Relaxed structures: Mo2CrIr5

One point defect at a time was put into Mo2CrIr5: Cr-on-Mo antisite (next to 2 Cr, 8 Ir and 2 Mo); Mo-on-Ir antisite (site 2 of 3); C interstitial. The perfect cell has 32 atoms. Its lattice was held, and the atoms relaxed.

A neutral Cr-on-Mo antisite (next to 2 Cr, 8 Ir and 2 Mo) in Mo2CrIr5 (Amm2), 32-atom cell, relaxed in r2SCAN:
{"group": "Cmm2", "cell": {"a": 8.696, "b": 10.904, "c": 9.527}, "sites": [["Cr", "2a", 0, 0, 0.0005], ["Cr", "4c", 0.25, 0.25, 0.6664], ["Cr", "4d", 0.2475, 0, 0.1629], ["Ir", "4c", 0.25, 0.25, 0.1641], ["Ir", "4d", 0.25, 0, 0.6646], ["Ir", "4e", 0, 0.1228, 0.2389], ["Ir", "4e", 0, 0.1246, 0.7441], ["Ir", "4e", 0, 0.3742, 0.7436], ["Ir", "4e", 0, 0.3759, 0.2416], ["Ir", "8f", 0.2479, 0.1243, 0.9137], ["Ir", "8f", 0.2496, 0.1244, 0.4116], ["Mo", "2a", 0, 0, 0.4984], ["Mo", "2b", 0, 0.5, 0.0007], ["Mo", "2b", 0, 0.5, 0.4984], ["Mo", "4e", 0, 0.2476, 0.9975], ["Mo", "4e", 0, 0.2496, 0.5004]]}

A neutral Cr-on-Mo antisite (next to 2 Cr, 8 Ir and 2 Mo) in Mo2CrIr5 (Amm2), 32-atom cell, relaxed in PBEsol:
{"group": "Cmm2", "cell": {"a": 8.661, "b": 10.863, "c": 9.48}, "sites": [["Cr", "2a", 0, 0, 0.9999], ["Cr", "4c", 0.25, 0.25, 0.6664], ["Cr", "4d", 0.2478, 0, 0.1631], ["Ir", "4c", 0.25, 0.25, 0.1641], ["Ir", "4d", 0.25, 0.5, 0.6646], ["Ir", "4e", 0, 0.1225, 0.2391], ["Ir", "4e", 0, 0.125, 0.7443], ["Ir", "4e", 0, 0.3738, 0.7437], ["Ir", "4e", 0, 0.3762, 0.2418], ["Ir", "8f", 0.2479, 0.124, 0.9138], ["Ir", "8f", 0.2497, 0.1246, 0.4118], ["Mo", "2a", 0, 0, 0.4981], ["Mo", "2b", 0, 0.5, 0], ["Mo", "2b", 0, 0.5, 0.4982], ["Mo", "4e", 0, 0.2479, 0.9974], ["Mo", "4e", 0, 0.2496, 0.4998]]}

A neutral Mo-on-Ir antisite (site 2 of 3) in Mo2CrIr5 (Amm2), 32-atom cell, relaxed in r2SCAN:
32
Lattice="-4.3482 5.452 0 4.3482 5.452 0 0 0 -9.5273" pbc="T T T"
Mo 0 2.714 -9.508
Mo 0 8.173 -9.506
Ir -2.171 4.082 -8.692
Ir 2.171 4.082 -8.692
Ir -2.175 6.814 -8.699
Ir 2.175 6.814 -8.699
Ir 0 1.381 -7.096
Ir 0 4.084 -7.067
Ir 0 6.8 -7.088
Mo 0 9.515 -7.037
Cr -2.146 2.744 -6.326
Cr 2.146 2.744 -6.326
Ir -2.186 5.43 -6.321
Ir 2.186 5.43 -6.321
Mo 0 2.729 -4.767
Mo 0 5.452 -4.75
Mo 0 8.193 -4.765
Mo 0 10.901 -4.737
Ir -2.173 4.096 -3.936
Ir 2.173 4.096 -3.936
Ir -2.173 6.811 -3.933
Ir 2.173 6.811 -3.933
Ir 0 1.357 -2.302
Ir 0 4.099 -2.305
Ir 0 6.812 -2.306
Ir 0 9.55 -2.307
Ir -2.172 2.732 -1.564
Ir 2.172 2.732 -1.564
Cr -2.171 5.457 -1.583
Cr 2.171 5.457 -1.583
Mo 0 0.003 -0.001
Mo 0 5.465 -0.001

A neutral Mo-on-Ir antisite (site 2 of 3) in Mo2CrIr5 (Amm2), 32-atom cell, relaxed in PBEsol:
32
Lattice="-4.3307 5.4315 0 4.3307 5.4315 0 0 0 -9.4799" pbc="T T T"
Mo 0 0.002 -9.475
Mo 0 2.706 -9.459
Mo 0 5.443 -9.474
Mo 0 8.143 -9.458
Ir -2.163 4.068 -8.65
Ir 2.163 4.068 -8.65
Ir -2.167 6.787 -8.656
Ir 2.167 6.787 -8.656
Ir 0 1.379 -7.058
Ir 0 6.782 -7.053
Ir 0 4.065 -7.035
Mo 0 9.484 -7.011
Cr -2.141 2.724 -6.296
Cr 2.141 2.724 -6.296
Ir -2.177 5.414 -6.291
Ir 2.177 5.414 -6.291
Mo 0 2.72 -4.737
Mo 0 5.433 -4.725
Mo 0 8.161 -4.737
Mo 0 10.862 -4.713
Ir -2.164 4.078 -3.916
Ir 2.164 4.078 -3.916
Ir -2.164 6.787 -3.914
Ir 2.164 6.787 -3.914
Ir 0 1.348 -2.293
Ir 0 4.088 -2.295
Ir 0 6.782 -2.297
Ir 0 9.518 -2.297
Ir -2.163 2.72 -1.557
Ir 2.163 2.72 -1.557
Cr -2.162 5.435 -1.575
Cr 2.162 5.435 -1.575

A neutral C interstitial in Mo2CrIr5 (Amm2), 32-atom cell, relaxed in r2SCAN:
33
Lattice="-4.3482 5.452 0 4.3482 5.452 0 0 0 -9.5273" pbc="T T T"
Mo 0.025 2.69 -9.525
Ir 2.183 4.048 -8.742
Ir -2.138 4.053 -8.749
Ir -2.146 6.794 -8.713
Ir 2.2 6.781 -8.721
Ir -0.022 9.489 -7.16
Ir 0.011 1.356 -7.111
Ir 0.031 4.048 -7.1
Ir 0.044 6.782 -7.116
Ir 2.196 5.425 -6.352
Ir -2.11 5.553 -6.423
Cr 2.232 8.032 -6.446
Cr -2.17 8.116 -6.392
C -3.018 3.982 -5.6
Mo 0.051 2.686 -4.787
Mo 0.041 5.412 -4.76
Mo -4.344 5.456 -4.734
Mo -0.013 8.089 -4.744
Ir 2.205 4.058 -3.936
Ir -2.161 6.774 -3.927
Ir 2.197 6.752 -3.925
Ir -2.104 4.051 -3.8
Ir 0.028 1.307 -2.336
Ir 0.046 4.052 -2.313
Ir 0.025 6.763 -2.331
Ir 0.001 9.502 -2.306
Cr -2.147 5.416 -1.61
Cr 2.195 5.414 -1.604
Ir -2.155 8.123 -1.576
Ir 2.204 8.128 -1.569
Mo 0.038 5.411 -0.033
Mo 0.027 8.146 -0.002
Mo 0.024 10.858 -0.024

A neutral C interstitial in Mo2CrIr5 (Amm2), 32-atom cell, relaxed in PBEsol:
33
Lattice="-4.3307 5.4315 0 4.3307 5.4315 0 0 0 -9.4799" pbc="T T T"
Mo 0.026 2.679 -9.476
Ir -2.13 4.038 -8.707
Ir 2.175 4.035 -8.701
Ir -2.138 6.766 -8.675
Ir 2.191 6.754 -8.679
Ir 0.015 1.352 -7.077
Ir 0.031 4.028 -7.069
Ir 0.044 6.76 -7.081
Ir -0.023 9.447 -7.126
Ir -2.098 5.524 -6.389
Cr 2.227 8.005 -6.413
Cr -2.158 8.087 -6.357
Ir 2.187 5.404 -6.321
C -3.023 3.973 -5.567
Mo 0.047 2.678 -4.758
Mo -4.325 5.432 -4.708
Mo 0.04 5.388 -4.736
Mo -0.011 8.06 -4.717
Ir 2.195 4.041 -3.918
Ir 2.188 6.729 -3.908
Ir -2.151 6.751 -3.912
Ir -2.094 4.036 -3.786
Ir 0.028 1.298 -2.325
Ir 0.046 4.041 -2.303
Ir 0.026 6.733 -2.321
Ir 0.003 9.471 -2.296
Cr -2.137 5.395 -1.598
Cr 2.188 5.394 -1.595
Ir -2.146 8.094 -1.57
Ir 2.196 8.097 -1.562
Mo 0.035 5.391 -0.027
Mo 0.027 8.115 -0.001
Mo 0.024 10.818 -0.019
